Relaxed point defects in CoSi (P213)

Each is one defect in a periodic cell, named by the atoms that it adds and removes. Nearby atoms may have rearranged, and its site needn't be the most stable one. Unless it was free, the lattice is the bulk crystal's, which may come from another functional.

Fe in place of one Si atom (Co36FeSi35, net moment 6.2 μB), relaxed in r2SCAN:
72
Lattice="0 -4.383 -8.766 -8.766 0 4.383 -4.383 8.766 0" pbc="T T T"
Si -2.61 -2.603 -6.983
Co -4.845 2.638 -7.029
Si -4.784 -3.978 -6.163
Si -4.798 0.406 -6.159
Si -4.767 4.805 -6.187
Co -7.037 -0.46 -6.112
Co -2.652 -0.455 -6.117
Co -7.026 3.924 -6.112
Co -6.105 -2.656 -4.88
Co -1.728 -2.655 -4.848
Si -8.342 -1.804 -4.766
Si -3.967 -1.78 -4.799
Co -10.498 1.737 -4.836
Co -6.122 1.723 -4.83
Si -8.357 2.605 -4.786
Si -3.985 2.591 -4.787
Co -8.374 -3.992 -3.989
Si -10.553 -0.405 -3.981
Si -6.181 -0.443 -3.957
Si -1.776 -0.416 -3.98
Si -10.57 4 -3.957
Si -6.161 3.975 -3.976
Co -3.921 0.449 -3.92
Co -8.307 0.457 -3.911
Co -3.91 4.842 -3.928
Co -8.307 4.854 -3.923
Co -9.263 -1.722 -2.657
Co -9.231 2.657 -2.652
Co -4.831 7.024 -2.671
Fe -7.002 -2.619 -2.618
Co -4.807 -1.701 -2.625
Si -11.369 1.769 -2.604
Si -6.986 1.798 -2.602
Si -2.599 1.785 -2.605
Co -4.839 2.655 -2.648
Si -6.97 6.163 -2.604
Si -9.182 0.418 -1.78
Si -4.777 0.434 -1.77
Si -9.21 4.809 -1.797
Si -4.795 4.794 -1.788
Co -2.645 -0.454 -1.74
Co -7.005 -0.421 -1.701
Co -11.425 3.884 -1.72
Co -7.045 3.935 -1.738
Co -2.65 3.926 -1.735
Co -10.5 1.732 -0.454
Co -6.116 1.747 -0.452
Co -1.74 1.733 -0.464
Co -6.118 6.11 -0.457
Si -8.339 -1.798 -0.448
Si -8.362 2.611 -0.412
Si -3.971 2.607 -0.409
Co -10.465 6.141 -0.423
Si -8.332 6.994 -0.394
Si -3.977 6.97 -0.423
Si -6.151 -0.392 0.431
Co -8.305 0.463 0.445
Si -10.543 3.966 0.419
Si -6.171 3.976 0.408
Si -6.173 8.345 0.409
Co -3.919 0.463 0.463
Co -8.318 4.845 0.465
Co -3.929 4.839 0.456
Co -9.218 2.647 1.742
Co -4.842 2.656 1.728
Co -9.212 7.032 1.744
Si -6.991 1.786 1.773
Si -11.365 6.167 1.791
Si -6.982 6.157 1.791
Si -9.185 0.402 2.582
Si -9.176 4.789 2.613
Co -11.413 8.308 2.645
